Relaxed structures from a DFT study of antisite disorder in Al4Ca (I4/mmm); long-range order parameter 0.00, where 1 is ordered and 0 random

They can include metastable forms, forms that only their symmetry keeps from distorting, and reference structures, such as a clean host or a free molecule. Many lattices were held, and may come from another functional. Learned potentials proposed many of the starting structures, and made any amorphous part.

A periodic cell (160 Al and 40 Ca atoms), relaxed in PBEsol with the lattice free:
200
Lattice="0.8357 6.8531 -14.385 0.0166 -10.598 -14.6577 -16.2291 -0.6542 0.7942" pbc="T T T"
Al -4.504 -4.612 -27.405
Al -1.651 -4.466 -26.93
Al -8.825 -3.409 -26.356
Al -15.206 -4.848 -25.676
Al -3.41 -5.356 -24.988
Al -3.519 -2.559 -24.816
Ca -6.306 -3.912 -24.623
Al -8.196 -1.165 -24.383
Al -1.186 -3.935 -24.282
Ca -12.339 -4.109 -24.037
Al -9.355 -3.45 -23.656
Al -15.27 -3.019 -23.607
Al -0.106 -0.049 -23.553
Al -14.913 -5.615 -22.961
Al -5.033 -6.431 -22.909
Al -3.515 -4.222 -22.696
Al -4.902 -1.931 -22.54
Al -6.654 0.283 -22.307
Al -11.406 -1.061 -22.084
Ca -9.974 -6.099 -21.959
Al -7.787 -2.176 -21.874
Ca -1.687 -1.9 -21.695
Ca -1.099 -5.861 -21.61
Al -6.011 -4.271 -21.452
Al -4.036 0.26 -21.294
Al -10.199 -3.165 -21.122
Al 0.42 0.583 -20.96
Al -13.116 -5.936 -20.9
Ca -14.062 -2.773 -20.858
Ca -13.048 1.081 -20.706
Ca -9.23 0.73 -20.64
Ca -6.967 -7.005 -20.472
Al -4.017 -6.601 -20.424
Al -3.535 -3.876 -20.1
Al -8.099 -4.199 -19.74
Ca -5.862 -1.686 -19.631
Al -1.835 0.504 -19.572
Al -5.81 1.38 -19.627
Al -11.459 -1.51 -19.523
Al -10.065 -7.954 -19.312
Al -1.009 -3.775 -19.252
Al -2.085 -7.683 -18.946
Al -14.037 -7.636 -18.899
Ca -11.03 -4.795 -18.776
Al 0.058 -1.386 -18.814
Al -5.624 -4.815 -18.697
Al -9.008 -1.845 -18.654
Al -10.874 2.813 -18.724
Al -7.841 2.851 -18.741
Al -2.742 -1.906 -18.467
Al -0.448 -5.955 -17.961
Al -13.5 -1.694 -17.951
Al -2.408 2.344 -17.873
Al -4.828 -7.246 -17.769
Ca -14.332 -4.705 -17.645
Al -3.127 -4.797 -17.533
Al -4.101 0.24 -17.519
Ca -7.952 -6.565 -17.449
Al -7.471 -3.409 -17.098
Ca -15.081 1.022 -17.113
Ca -5.238 3.31 -17.086
Al -4.929 -2.531 -16.921
Ca -11.207 0.06 -16.928
Ca -7.188 0.071 -16.913
Ca -9.319 -9.667 -16.84
Al -1.37 -0.158 -16.805
Ca -15.66 -9.633 -16.717
Al -9.331 2.509 -16.501
Al -0.751 3.606 -16.353
Al -12.495 2.95 -16.335
Al -11.973 -3.159 -16.128
Al -9.76 -4.596 -15.996
Ca -0.783 -3.437 -15.963
Ca -11.883 -6.96 -15.766
Al -5.689 -5.11 -15.848
Al -9.224 -2.041 -15.519
Al -12.276 -10.216 -15.434
Al -6.877 5.274 -15.395
Ca -2.904 -6.934 -15.347
Al -14.954 -6.561 -15.168
Al -6.379 -7.643 -15.066
Al -3.104 4.926 -15.114
Al -3.987 -0.975 -15.001
Al -3.695 -3.706 -14.863
Ca -14.53 -1.561 -14.93
Ca -2.939 1.787 -14.765
Al -3.426 -9.931 -14.588
Al 0.202 1.604 -14.638
Al -10.771 3.705 -14.493
Al -8.866 -6.555 -14.446
Al -0.603 -9.362 -14.345
Al -13.6 -4.366 -14.344
Al -6.57 -1.68 -14.317
Al -7.906 3.176 -14.269
Al -9.186 5.816 -14.282
Al -10.134 -8.945 -14.169
Al -7.745 -4.093 -14.175
Al -1.277 -0.764 -14.227
Al -14.309 -8.863 -14.132
Al -7.555 -10.041 -14.048
Al -11.492 -1.534 -14.01
Ca -9.191 0.591 -14.02
Al -5.938 0.989 -14.045
Al -0.176 -6.597 -13.88
Al -5.227 3.624 -13.855
Ca -13.827 5.164 -13.877
Ca -12.792 1.425 -13.755
Al -0.8 4.028 -13.718
Al -10.968 -4.544 -13.512
Al -2.003 -4.812 -13.112
Al -5.24 -8.763 -12.919
Ca -5.193 -5.6 -12.688
Al -9.267 -2.33 -12.652
Al -12.301 -9.338 -12.546
Al -7.849 -7.941 -12.427
Al -7.209 5.009 -12.402
Al -10.563 -7.095 -12.35
Al -11.028 5.45 -12.329
Al -3.01 3.511 -12.248
Al -10.461 2.682 -12.074
Ca -2.115 -8.107 -11.962
Ca -13.496 -6.313 -12.002
Ca -3.375 -1.988 -12.041
Al -7.1 -0.283 -11.918
Ca -15.745 -3.308 -11.758
Al -6.586 -2.904 -11.836
Al -14.321 -0.369 -11.778
Al -14.945 2.374 -11.679
Ca -1.058 1.038 -11.634
Al -4.464 1.105 -11.588
Al -7.83 2.291 -11.584
Al -15.037 -9.059 -11.54
Al 0.007 -5.551 -11.296
Al -9.916 -0.058 -11.17
Ca -12.034 -2.753 -11.06
Al -12.923 3.927 -11.13
Ca -8.758 -5.08 -11.001
Al -5.485 3.526 -10.875
Al -12.284 1.143 -10.742
Al -2.53 -4.711 -10.501
Al -0.592 4.055 -10.537
Al -9.247 4.718 -10.409
Al -6.37 -7.339 -10.325
Al -11.719 -8.197 -10.225
Al -8.477 -2.192 -9.896
Al -5.522 -1.094 -9.939
Al -0.865 -1.667 -9.781
Al -3.774 -6.926 -9.551
Al -3.066 2.656 -9.527
Al -10.076 2.227 -9.443
Al -14.319 -4.549 -9.323
Ca -5.536 -4.406 -9.339
Al -14.405 -1.59 -9.281
Al -3.021 -0.012 -9.277
Al -7.948 0.361 -9.309
Al -14.576 1.19 -9.302
Al -14.386 -7.668 -9.152
Al -11.899 -5.664 -9.115
Al -7.512 3.19 -8.93
Al -0.431 -4.205 -8.712
Al -0.604 1.885 -8.653
Al -10.212 -3.706 -8.574
Al -12.577 3.075 -8.638
Al -3.105 -2.675 -8.503
Ca -11.119 -0.453 -8.2
Al -2.744 -5.241 -7.678
Ca -5.537 1.091 -7.649
Al -12.572 -3.131 -7.547
Al -5.843 -2.085 -7.545
Al -0.962 -0.42 -7.336
Al -7.892 -3.867 -7.225
Al -8.941 1.585 -7.023
Al -14.686 2.605 -6.963
Al -15.155 -2.849 -6.917
Al -14.173 -0.129 -6.928
Al -8.154 -0.994 -6.804
Al -2.641 1.784 -6.834
Al -3.466 -0.93 -6.419
Al -12.177 1.843 -6.165
Al -10.175 -2.683 -6.089
Al 0.031 1.979 -5.954
Al -4.54 -3.82 -5.873
Ca -1.292 -3.111 -5.72
Al -12.514 -1.459 -5.205
Al -10.194 -0.069 -5.075
Al -5.825 -1.278 -5.032
Al -7.539 0.915 -4.755
Al -4.48 1.208 -4.818
Al -15.216 -1.053 -4.613
Al -1.56 -0.013 -4.589
Al -14.36 -3.536 -4.385
Al -8.213 -1.473 -3.735
Al -3.51 -1.609 -3.508
Al -12.288 1.024 -3.488
Al -10.818 -1.782 -2.669
Al -2.939 1.151 -2.557
Al -13.476 -1.298 -2.53
Al -15.889 -2.491 -2.383
Ca -5.789 0.36 -2.147
Al -1.39 -0.688 -1.386

A periodic cell (160 Al and 40 Ca atoms), relaxed in PBEsol with the lattice free:
200
Lattice="-11.594 7.8964 -0.2179 8.35 8.5225 13.3621 7.6199 8.0279 -12.4058" pbc="T T T"
Al 6.09 8.318 -11.248
Al -1.45 14.009 -10.879
Al 5.247 10.739 -10.479
Al 0.654 11.889 -10.447
Al 2.679 10.043 -10.121
Ca -4.364 13.723 -9.862
Ca 8.312 9.761 -9.354
Ca 3.386 13.125 -9.175
Al -1.747 12.145 -8.843
Al 5.396 8.64 -8.743
Al 6.864 12.365 -8.721
Al 0.367 13.907 -8.63
Al 2.89 7.993 -7.783
Al -1.702 15.362 -7.784
Al 0.813 11.136 -7.719
Al 4.897 6.291 -7.585
Al 3.741 10.459 -7.597
Al 0.495 17.124 -7.279
Al 7.278 7.66 -7.158
Al 0.429 7.258 -6.958
Al -3.748 12.583 -6.979
Al 5.083 12.636 -6.75
Al 2.1 14.751 -6.85
Al 6.307 10.21 -6.687
Al 7.199 14.317 -6.746
Al -1.95 10.536 -6.461
Al -0.96 13.124 -6.287
Ca 9.26 10.228 -5.955
Al 2.554 12.19 -5.925
Al 2.964 6.167 -5.68
Al 1.932 9.387 -5.619
Ca -4.954 9.983 -5.462
Al 5.25 7.952 -5.371
Al -5.963 13.046 -5.289
Al -0.469 15.643 -5.244
Al 9.276 13.798 -4.996
Al -0.749 8.454 -4.934
Al 6.99 12.198 -4.93
Al 2.305 16.428 -4.881
Al 0.163 11.2 -4.765
Ca -3.406 14.682 -4.704
Al 0.231 18.298 -4.608
Al 4.319 10.667 -4.534
Al 4.809 17.419 -4.422
Al 1.298 13.801 -4.335
Ca 4.626 14.209 -4.298
Al 6.896 9.618 -3.843
Al 1.033 6.578 -3.714
Al 3.218 8.052 -3.692
Ca -1.42 4.645 -3.503
Al -2.252 10.305 -3.538
Al 2.441 18.514 -3.26
Al 3.778 5.217 -3.185
Al 8.978 11.674 -3.151
Al -2.087 16.967 -3.138
Ca -7.558 9.836 -2.854
Al 11.208 13.328 -2.941
Al 7.606 14.03 -2.795
Al -3.978 5.912 -2.742
Al 5.623 7.279 -2.7
Al -1.883 7.717 -2.563
Ca -1.186 13.135 -2.645
Al -4.391 8.878 -2.509
Al 5.92 11.865 -2.462
Al 6.181 16.259 -2.43
Ca 9.755 16.402 -2.415
Ca 0.857 9.369 -2.277
Ca 0.56 15.859 -2.325
Ca -4.781 12.281 -2.204
Al 3.5 15.996 -2.094
Al -0.245 18.761 -1.993
Al 1.586 4.536 -1.94
Al 4.331 9.675 -1.858
Ca 2.628 12.52 -1.701
Al -3.54 15.266 -1.57
Ca 2.871 20.971 -1.571
Al 4.727 18.477 -1.517
Al 6.298 20.656 -1.476
Al -5.929 6.858 -1.403
Al 7.463 10.07 -1.105
Al -0.246 6.259 -0.976
Al 3.12 7.126 -1.038
Al 5.246 14.012 -0.957
Al 7.371 18.028 -0.791
Al 2.123 17.952 -0.66
Ca -0.349 2.646 -0.574
Al 3.94 4.286 -0.582
Al 11.67 14.53 -0.586
Al -8.189 7.735 -0.471
Al 7.531 15.323 -0.312
Ca -4.437 4.187 -0.158
Ca -1.97 10.738 -0.241
Ca 9.047 12.646 -0.24
Al 5.733 8.268 0.022
Ca 12.262 17.419 0.145
Ca -5.87 9.68 0.232
Al 5.172 11.41 0.228
Al 0.594 20.012 0.249
Al -10.63 7.929 0.328
Al 0.165 13.171 0.319
Al 2.773 9.818 0.401
Al -8.981 10.164 0.376
Al -2.418 13.892 0.392
Al 1.816 15.387 0.375
Ca -3.123 7.562 0.5
Ca -1.513 16.973 0.47
Al 4.946 21.978 0.46
Al 0.287 8.358 0.642
Ca 4.575 16.545 0.87
Al 9.332 18.339 0.997
Al 4.885 6.032 1.133
Al 9.854 15.509 1.083
Al -1.535 5.102 1.207
Al -4.443 12.437 1.165
Al 13.721 14.38 1.192
Al -6.24 6.534 1.266
Al 3.284 19.709 1.266
Ca 1.687 5.381 1.377
Al 7.232 10.28 1.615
Al 6.203 13.894 1.631
Ca 6.335 19.514 1.61
Ca 3.06 13.085 1.935
Al 1.376 17.733 1.876
Al 0.807 10.967 2.032
Al 7.336 16.549 2.1
Al 4.647 9.298 2.332
Al 0.101 14.957 2.338
Al -7.994 8.415 2.413
Al -1.354 9.478 2.51
Al 10.732 11.59 2.482
Al -3.846 10.272 2.554
Al 1.941 8.426 2.731
Al 8.289 12.686 2.724
Al -0.56 6.999 2.995
Ca 7.042 7.375 2.989
Ca -7.046 11.516 3.017
Al 12.118 15.506 3.005
Al 1.394 20.559 3.082
Al -5.366 8.253 3.188
Al 5.568 11.816 3.283
Ca -1.755 12.547 3.259
Al 2.46 15.815 3.322
Al 3.785 6.645 3.538
Al 9.514 16.357 3.61
Al 8.929 10.139 3.749
Al 4.936 15.131 3.761
Al 3.053 10.71 4.017
Al -1.789 15.659 4.063
Ca 4.159 18.402 4.217
Al 7.462 14.69 4.313
Al 7.426 18.042 4.347
Al 1.798 4.947 4.608
Al 0.271 9.562 4.685
Ca 0.446 17.843 4.712
Al 0.985 12.172 4.762
Ca 10.44 13.452 4.919
Ca -2.729 8.26 5.035
Al 0.491 14.725 5.019
Al 4.609 8.726 5.122
Al 3.512 13.282 5.168
Al 7.629 12.026 5.263
Al 5.69 6.121 5.527
Al 2.048 7.692 5.471
Al 7.197 9.192 5.674
Al 2.099 20.191 5.678
Ca -4.658 11.063 5.782
Al 5.231 11.385 6.014
Al 5.942 16.457 6.012
Al 3.009 15.907 6.16
Al 3.855 4.398 6.34
Al -1.358 11.152 6.354
Ca -2.946 14.171 6.382
Al 9.494 10.677 6.599
Al 6.433 13.902 6.803
Ca 2.379 10.507 7.094
Al 1.721 13.697 7.176
Al -0.199 8.397 7.311
Al 3.998 7.195 7.405
Al 8.988 13.202 7.631
Al 0.115 19.762 7.581
Ca -0.346 16.368 7.727
Al 5.405 9.481 7.881
Al -5.612 13.108 7.904
Al 4.166 13.148 8.074
Al 8.101 8.947 8.167
Al -0.591 13.216 8.273
Al 5.097 15.788 8.444
Al -2.99 12.015 8.568
Al -0.376 10.586 8.946
Al 2.411 15.683 9.086
Al 9.381 11.111 9.481
Al -2.682 14.746 9.457
Al 5.547 7.514 9.75
Al 4.388 11.07 9.818
Al 6.802 10.054 10.168
Ca 1.797 12.456 10.232
Al 0.041 15.026 10.472
Al -1.833 16.89 10.895
Al 7.42 8.026 11.839
Al 0.647 13.437 12.813

A periodic cell (160 Al and 40 Ca atoms), relaxed in PBEsol with the lattice free:
200
Lattice="7.9371 4.1233 -13.3253 -10.0864 9.7698 -7.0109 4.0945 11.2644 12.9964" pbc="T T T"
Al -1.519 13.115 -16.367
Al -1.829 15.329 -15.055
Al -2.285 10.966 -15.021
Al 0.79 12.991 -14.684
Al 2.389 10.932 -14.18
Al 1.73 8.571 -13.434
Al -1.657 13.257 -13.402
Al -0.226 10.683 -13.349
Ca 5.314 6.017 -13.234
Al -1.135 16.74 -12.973
Al -3.889 11.435 -12.94
Al 1.305 14.472 -12.5
Al 1.344 17.442 -12.42
Al 1.997 11.859 -11.78
Al 6.858 3.874 -11.5
Al 3.887 13.7 -11.385
Ca 3.834 9.309 -11.13
Al -0.549 12.237 -11.054
Al 1.562 19.957 -11.134
Al -3.097 13.259 -11.038
Al -0.852 14.993 -10.966
Al 6.571 8.029 -10.826
Ca -0.002 9.034 -10.799
Al -5.192 9.842 -10.831
Al -2.637 10.663 -10.647
Al -0.508 18.195 -10.569
Al 2.518 15.856 -10.394
Al 4.396 6.248 -10.147
Ca -3.006 7.738 -9.706
Al -2.85 16.281 -9.742
Al 2.01 7.318 -9.458
Al 1.194 13.7 -9.55
Al 3.108 11.888 -9.353
Al 5.719 12.57 -9.383
Al -4.787 14.541 -9.402
Al -0.334 6.043 -9.302
Al -7.136 11.016 -9.321
Al 1.585 18.124 -9.005
Al -4.492 11.838 -8.905
Al 8.68 8.152 -8.594
Al 0.165 11.236 -8.566
Al 6.505 9.922 -8.526
Ca 5.706 3.64 -8.364
Al 6.193 7.135 -8.353
Ca -1.679 13.722 -8.271
Al 3.956 14.396 -8.292
Ca 2.213 4.462 -8.227
Al -5.45 8.938 -8.192
Al 2.368 9.658 -8.234
Al 3.915 17.132 -8.217
Al -0.837 16.991 -8.094
Al 0.916 20.605 -8.066
Al -2.421 10.303 -7.99
Al 1.437 15.656 -7.716
Al 3.716 7.178 -7.561
Al -2.133 5.868 -7.221
Ca -6.789 13.436 -7.226
Al 4.56 11.297 -7.128
Al 7.151 12.553 -7.05
Ca -0.062 8.299 -6.934
Ca -3.966 16.281 -6.83
Al -7.407 10.087 -6.725
Al -3.358 8.204 -6.488
Ca 1.89 12.782 -6.53
Al 5.331 8.915 -6.264
Al 2.997 20.814 -6.291
Ca 9.225 10.115 -6.208
Al -1.05 11.613 -6.039
Ca 1.268 18.286 -5.859
Al 0.175 5.158 -5.849
Al 4.416 18.263 -5.787
Al -1.936 18.407 -5.83
Ca -4.488 11.068 -5.665
Al 3.236 15.726 -5.681
Al -0.85 15.789 -5.691
Al 3.186 23.417 -5.654
Ca 5.906 5.861 -5.561
Al -5.872 7.865 -5.579
Al 2.707 9.136 -5.625
Al 4.958 13.611 -5.574
Al 2.553 6.259 -5.437
Al -2.607 13.705 -5.434
Al -4.185 5.786 -5.046
Al 6.949 18.644 -4.883
Ca 0.343 21.796 -4.92
Ca 3.817 3.095 -4.693
Al 6.525 11.083 -4.728
Ca -9.086 11.795 -4.744
Al -1.808 6.924 -4.648
Al 7.183 8.457 -4.538
Al -1.702 9.598 -4.407
Al 3.836 11.26 -4.378
Ca 7.884 13.87 -4.334
Al 0.867 10.904 -4.21
Al 5.587 16.083 -4.193
Al -0.187 13.536 -4.128
Al -4.86 14.224 -4.062
Al -6.997 9.605 -3.975
Al 2.693 13.637 -3.702
Al 1.039 15.911 -3.738
Al 8.593 16.899 -3.65
Ca -4.388 17.766 -3.526
Ca 4.633 21.069 -3.495
Al -2.325 15.387 -3.372
Al 3.261 17.467 -3.443
Ca 1.025 7.871 -3.333
Al -0.919 18.703 -3.333
Al -0.444 5.213 -3.228
Al 9.101 11.148 -3.161
Al 1.252 3.15 -3.136
Ca -4.266 8.544 -2.999
Al 2.75 5.378 -2.924
Al 1.649 19.695 -2.88
Ca 4.581 8.594 -2.788
Ca -2.598 12.203 -2.656
Al 5.228 13.789 -2.736
Al -7.095 15.269 -2.676
Al -1.295 2.885 -2.404
Al 5.886 18.049 -2.372
Ca -3.621 4.827 -2.132
Al 6.611 11.596 -2.062
Al -0.746 21.267 -2.077
Al -1.585 7.397 -1.958
Al -0.452 10.004 -1.98
Ca -6.627 12.078 -2.044
Al 7.477 9.057 -1.79
Al 0.984 12.5 -1.838
Al 6.841 15.647 -1.752
Al 3.807 11.795 -1.631
Al -2.864 19.768 -1.576
Al -0.374 14.867 -1.495
Al 0.79 17.544 -1.466
Al -2.012 17.099 -1.232
Ca 9.335 13.708 -1.132
Al 2.158 9.762 -1.042
Ca 2.857 15.175 -0.965
Al 3.51 18.629 -1.012
Ca -4.551 15.037 -0.912
Al 0.659 1.917 -0.806
Al 2.637 6.827 -0.725
Al -2.677 9.96 -0.47
Ca -0.223 4.92 -0.298
Al 0.304 7.98 -0.091
Al 8.402 11.003 -0.103
Al -2.151 13.458 0.077
Al 1.547 20.186 0.112
Al -3.106 7.381 0.184
Al 5.801 9.954 0.206
Al -0.378 11.521 0.226
Al -4.366 11.911 0.202
Al -0.98 19.251 0.237
Ca 5.878 13.199 0.529
Al 2.529 12.462 0.685
Ca -4.254 18.063 0.799
Ca 5.799 17.026 0.899
Al -3.48 21.134 0.916
Al 3.681 8.637 0.981
Al 0.135 16.822 1.015
Al 2.687 17.424 1.222
Al 0.223 14.093 1.303
Al -2.24 15.675 1.452
Al -1.206 9.252 1.6
Al 1.443 10.075 1.557
Al 8.339 15.109 1.671
Al 3.524 6.179 1.793
Al -1.194 6.621 2.142
Al -4.275 13.976 2.08
Al 3.662 14.897 2.235
Al 1.144 5.267 2.337
Al 4.251 10.934 2.364
Al 7.049 10.728 2.622
Al -1.736 18.087 2.668
Ca -2.15 11.846 2.781
Al 7.695 13.167 3.205
Al -3.732 19.749 3.262
Al 1.337 15.793 3.355
Al -6.024 18.325 3.623
Al 2.691 9.169 3.671
Ca 1.67 12.519 3.716
Al 5.043 13.074 3.696
Al -1.073 14.513 3.839
Al 0.056 9.903 3.965
Ca -3.857 15.975 4.138
Al 0.806 7.257 4.264
Al -0.68 17.16 4.949
Al 3.302 14.72 5.126
Al -3.494 18.507 5.524
Al -5.788 20.376 5.453
Ca 4.361 10.871 5.724
Al 7.049 12.859 5.721
Al 3.424 7.772 5.753
Al 0.579 14.709 5.942
Al 1.507 9.943 6.247
Ca -1.211 11.985 6.226
Al -2.314 16.363 6.787
Al 2.022 12.64 7.022
Al 4.813 13.652 7.266
Al 1.983 15.117 8.164
Al 2.733 8.568 8.27
Ca 3.731 11.447 9.415
